Relaxed structures: V3SiC

Films of V3SiC with (001) faces were cut to different thicknesses. Each has the bulk's composition, and bare surfaces. Indices refer to the conventional cell of the ordered crystal (Pnma). The in-plane lattice was held at the bulk's, and all atoms relaxed.

V3SiC (Pnma), relaxed in PBEsol:
{"group": "Pnma", "cell": {"a": 6.758, "b": 2.992, "c": 11.103}, "sites": [["C", "4c", 0.157, 0.25, 0.0548], ["Si", "4c", 0.0836, 0.75, 0.3264], ["V", "4c", 0.0238, 0.25, 0.8944], ["V", "4c", 0.1624, 0.25, 0.4968], ["V", "4c", 0.2017, 0.75, 0.7092]]}

The (001) surface of V3SiC (Pnma), 5.6 Å film, relaxed in r2SCAN:
10
Lattice="6.779 0 0 0 3.0142 0 0 0 17.6463" pbc="T T F"
V 4.623 2.261 6.643
Si 2.715 0.754 6.827
V 0.207 0.754 7.696
C 5.749 2.261 8.169
V 2.314 2.261 8.768
V 4.465 0.754 8.878
C 1.03 0.754 9.477
V 6.572 2.261 9.95
Si 4.064 2.261 10.819
V 2.156 0.754 11.004

The (001) surface of V3SiC (Pnma), 5.6 Å film, relaxed in PBEsol:
10
Lattice="6.7582 0 0 0 2.9919 0 0 0 17.6463" pbc="T T F"
V 4.606 2.244 6.647
Si 2.692 0.748 6.837
V 0.194 0.748 7.699
C 5.723 2.244 8.182
V 2.295 2.244 8.784
V 4.464 0.748 8.863
C 1.035 0.748 9.464
V 6.564 2.244 9.947
Si 4.066 2.244 10.81
V 2.153 0.748 10.999

The (001) surface of V3SiC (Pnma), 11.1 Å film, relaxed in r2SCAN:
20
Lattice="6.779 0 0 0 3.0142 0 0 0 23.1977" pbc="T T F"
V 4.626 2.261 6.648
Si 2.71 0.754 6.803
V 0.227 0.754 7.703
C 5.794 2.261 8.171
V 4.507 0.754 8.802
V 2.321 2.261 8.76
C 1.089 0.754 9.447
V 6.619 2.261 10.007
Si 3.972 2.261 10.713
V 2.03 0.754 11.173
V 5.42 0.754 12.025
Si 0.583 2.261 12.485
V 3.229 2.261 13.191
C 4.478 0.754 13.751
V 1.117 0.754 14.396
V 5.71 2.261 14.438
C 2.405 2.261 15.027
V 3.617 0.754 15.495
Si 6.099 0.754 16.395
V 1.237 2.261 16.549

The (001) surface of V3SiC (Pnma), 11.1 Å film, relaxed in PBEsol:
20
Lattice="6.7582 0 0 0 2.9919 0 0 0 23.1977" pbc="T T F"
V 4.609 2.244 6.66
Si 2.689 0.748 6.823
V 0.214 0.748 7.71
C 5.766 2.244 8.191
V 4.502 0.748 8.811
V 2.311 2.244 8.786
C 1.091 0.748 9.448
V 6.609 2.244 10.002
Si 3.969 2.244 10.719
V 2.031 0.748 11.168
V 5.41 0.748 12.03
Si 0.59 2.244 12.478
V 3.23 2.244 13.195
C 4.47 0.748 13.749
V 1.123 0.748 14.387
V 5.69 2.244 14.412
C 2.387 2.244 15.006
V 3.593 0.748 15.488
Si 6.068 0.748 16.375
V 1.23 2.244 16.537

The (001) surface of V3SiC (Pnma), 16.7 Å film, relaxed in r2SCAN:
30
Lattice="6.779 0 0 0 3.0142 0 0 0 28.7491" pbc="T T F"
V 4.608 2.261 6.639
Si 2.69 0.754 6.793
V 0.212 0.754 7.693
C 5.774 2.261 8.157
V 4.486 0.754 8.804
V 2.311 2.261 8.752
C 1.075 0.754 9.435
V 6.605 2.261 9.989
Si 3.964 2.261 10.719
V 2.018 0.754 11.157
V 5.412 0.754 12.039
Si 0.56 2.261 12.446
V 3.223 2.261 13.191
C 4.448 0.754 13.762
V 1.096 0.754 14.335
V 5.683 2.261 14.414
C 2.331 2.261 14.987
V 3.556 0.754 15.558
Si 6.219 0.754 16.303
V 1.367 2.261 16.71
V 4.761 2.261 17.592
Si 2.815 0.754 18.03
V 0.174 0.754 18.76
C 5.704 2.261 19.314
V 2.293 2.261 19.945
V 4.468 0.754 19.997
C 1.005 0.754 20.592
V 6.567 2.261 21.056
Si 4.089 2.261 21.956
V 2.171 0.754 22.11

The (001) surface of V3SiC (Pnma), 16.7 Å film, relaxed in PBEsol:
30
Lattice="6.7582 0 0 0 2.9919 0 0 0 28.7491" pbc="T T F"
V 4.588 2.244 6.662
Si 2.667 0.748 6.821
V 0.194 0.748 7.709
C 5.741 2.244 8.19
V 4.476 0.748 8.82
V 2.294 2.244 8.784
C 1.072 0.748 9.446
V 6.589 2.244 9.997
Si 3.954 2.244 10.731
V 2.012 0.748 11.163
V 5.392 0.748 12.05
Si 0.561 2.244 12.457
V 3.216 2.244 13.197
C 4.436 0.748 13.767
V 1.102 0.748 14.345
V 5.656 2.244 14.404
C 2.323 2.244 14.983
V 3.542 0.748 15.552
Si 6.198 0.748 16.292
V 1.366 2.244 16.699
V 4.746 2.244 17.587
Si 2.805 0.748 18.018
V 0.169 0.748 18.752
C 5.686 2.244 19.303
V 2.283 2.244 19.929
V 4.465 0.748 19.965
C 1.017 0.748 20.559
V 6.565 2.244 21.04
Si 4.091 2.244 21.928
V 2.17 0.748 22.088

The (001) surface of V3SiC (Pnma), 22.2 Å film, relaxed in r2SCAN:
40
Lattice="6.779 0 0 0 3.0142 0 0 0 34.3005" pbc="T T F"
V 4.614 2.261 6.629
Si 2.696 0.754 6.781
V 0.22 0.754 7.683
C 5.782 2.261 8.147
V 2.319 2.261 8.742
V 4.493 0.754 8.793
C 1.082 0.754 9.425
V 6.614 2.261 9.978
Si 3.972 2.261 10.709
V 2.026 0.754 11.147
V 5.421 0.754 12.029
Si 0.568 2.261 12.436
V 3.231 2.261 13.182
C 4.459 0.754 13.751
V 1.101 0.754 14.324
V 5.695 2.261 14.41
C 2.338 2.261 14.976
V 3.564 0.754 15.542
Si 6.222 0.754 16.307
V 1.374 2.261 16.695
V 4.764 2.261 17.605
Si 2.832 0.754 17.994
V 0.174 0.754 18.758
C 5.728 2.261 19.324
V 2.305 2.261 19.89
V 4.49 0.754 19.977
C 1.07 0.754 20.55
V 6.621 2.261 21.118
Si 3.958 2.261 21.864
V 2.031 0.754 22.272
V 5.415 0.754 23.153
Si 0.583 2.261 23.591
V 3.224 2.261 24.322
C 4.472 0.754 24.876
V 1.103 0.754 25.508
V 5.708 2.261 25.558
C 2.393 2.261 26.153
V 3.609 0.754 26.618
Si 6.085 0.754 27.519
V 1.224 2.261 27.672

The (001) surface of V3SiC (Pnma), 22.2 Å film, relaxed in PBEsol:
40
Lattice="6.7582 0 0 0 2.9919 0 0 0 34.3005" pbc="T T F"
V 4.598 2.244 6.662
Si 2.677 0.748 6.821
V 0.205 0.748 7.71
C 5.752 2.244 8.19
V 4.486 0.748 8.818
V 2.304 2.244 8.785
C 1.082 0.748 9.447
V 6.6 2.244 9.997
Si 3.965 2.244 10.731
V 2.024 0.748 11.163
V 5.404 0.748 12.051
Si 0.572 2.244 12.457
V 3.227 2.244 13.199
C 4.449 0.748 13.766
V 1.11 0.748 14.344
V 5.67 2.244 14.408
C 2.331 2.244 14.982
V 3.55 0.748 15.547
Si 6.202 0.748 16.302
V 1.373 2.244 16.696
V 4.752 2.244 17.605
Si 2.822 0.748 17.998
V 0.171 0.748 18.753
C 5.71 2.244 19.319
V 2.291 2.244 19.892
V 4.489 0.748 19.957
C 1.07 0.748 20.534
V 6.607 2.244 21.102
Si 3.951 2.244 21.844
V 2.025 0.748 22.25
V 5.403 0.748 23.137
Si 0.586 2.244 23.569
V 3.221 2.244 24.303
C 4.462 0.748 24.854
V 1.107 0.748 25.482
V 5.684 2.244 25.516
C 2.373 2.244 26.11
V 3.584 0.748 26.591
Si 6.056 0.748 27.479
V 1.219 2.244 27.639
